Relaxed surfaces of ZrTe (P-6m2)

Miller indices refer to the conventional cell with roughly a = 3.8 Å, c = 3.9 Å. A slab's termination, or an adsorbate's site, needn't be the most stable one. Unless it was free, the lattice is the bulk crystal's, which may come from another functional.

A (21-31) slab (26 Te and 26 Zr atoms), relaxed in r2SCAN+rVV10 with the first 24 atoms held:
52
Lattice="7.6114 0 0 1.7236 10.6821 0 0 0 30.1433" pbc="T T F"
Te 7.572 4.088 12.023
Te 8.433 9.429 12.023
Zr 2.824 3.569 12.22
Zr 3.686 8.91 12.22
Te 1.923 0.975 13.203
Te 2.785 6.316 13.203
Zr 4.787 0.456 13.4
Zr 5.649 5.797 13.4
Te 4.747 3.202 14.383
Te 5.609 8.543 14.383
Zr 7.611 2.683 14.58
Zr 8.473 8.024 14.58
Te 6.71 0.089 15.563
Te 7.572 5.43 15.563
Zr 2.824 4.911 15.76
Zr 3.686 10.252 15.76
Te 1.923 2.316 16.743
Te 2.785 7.657 16.743
Zr 4.787 1.797 16.94
Zr 5.649 7.138 16.94
Te 4.747 4.544 17.923
Te 5.609 9.885 17.923
Zr 7.611 4.025 18.12
Zr 8.473 9.366 18.12
Te 6.59 4.205 7.397
Te 7.451 9.546 7.397
Zr 6.291 1.51 8.4
Zr 7.153 6.851 8.4
Te 1.556 1.004 8.627
Te 2.418 6.345 8.627
Zr 1.257 3.799 9.421
Zr 2.119 9.14 9.421
Zr 5.492 4.389 10.046
Zr 6.354 9.731 10.046
Te 4.63 1.796 10.75
Te 5.492 7.137 10.75
Zr 7.544 1.362 11.116
Zr 8.406 6.703 11.116
Te 6.71 1.421 19.087
Te 7.572 6.762 19.087
Zr 1.974 0.886 19.273
Zr 2.836 6.227 19.273
Te 1.878 3.667 20.359
Te 2.74 9.008 20.359
Zr 4.825 3.127 20.494
Zr 5.687 8.468 20.494
Zr 7.401 5.288 21.523
Zr 8.263 10.629 21.523
Te 3.73 0.557 21.589
Te 4.592 5.898 21.589
Te 6.68 2.694 22.708
Te 7.542 8.035 22.708

A (10-11) slab (6 Te and 6 Zr atoms), relaxed in r2SCAN+rVV10 with the first 4 atoms held:
12
Lattice="3.7857 0 0 1.8929 5.0682 0 0 0 27.9175" pbc="T T F"
Te 3.786 1.593 12.5
Zr 1.893 3.774 12.917
Te 3.786 4.541 15.001
Zr 3.786 1.653 15.417
Te 1.893 0.703 7.371
Zr 3.786 2.768 8.093
Te 1.893 3.72 10.022
Zr 1.893 0.852 10.347
Te 1.893 2.443 17.421
Zr 3.786 4.648 18.102
Zr 1.893 2.827 20.139
Te 3.786 0.612 20.362

A (11-20) slab (8 Te and 8 Zr atoms), relaxed in r2SCAN+rVV10:
16
Lattice="3.865 0 0 0 6.5571 0 0 0 28.25" pbc="T T F"
Te 1.932 4.2 7.142
Zr 0 6.149 8.039
Te 1.932 1.214 9.375
Zr 0 3.416 9.355
Zr 0 0.075 11.278
Te 1.932 4.444 11.29
Te 1.932 1.183 13.174
Zr 0 3.369 13.177
Zr 0 0.091 15.073
Te 1.932 4.462 15.076
Te 1.932 1.165 16.96
Zr 0 3.354 16.972
Zr 0 0.138 18.895
Te 1.932 4.492 18.875
Zr 0 2.87 20.211
Te 1.932 0.921 21.108

A (10-10) slab (5 Te and 5 Zr atoms), relaxed in r2SCAN+rVV10 with the first 4 atoms held:
10
Lattice="3.7857 0 0 0 3.865 0 0 0 29.2069" pbc="T T F"
Te 0 1.932 11.871
Zr 0 0 14.057
Te 1.893 1.932 15.15
Zr 1.893 0 17.336
Zr 0 0 7.65
Te 1.893 1.932 8.565
Zr 1.893 0 10.755
Te 0 1.932 18.427
Zr 0 0 20.584
Te 1.893 1.932 21.822
